Relaxed crystal structures

HfCoNi (Imma), relaxed in r2SCAN:
{"group": "Imma", "cell": {"a": 4.864, "b": 4.765, "c": 7.006}, "sites": [["Hf", "4e", 0, 0.25, 0.6276], ["Co", "4a", 0, 0, 0], ["Ni", "4c", 0.25, 0.25, 0.25]]}
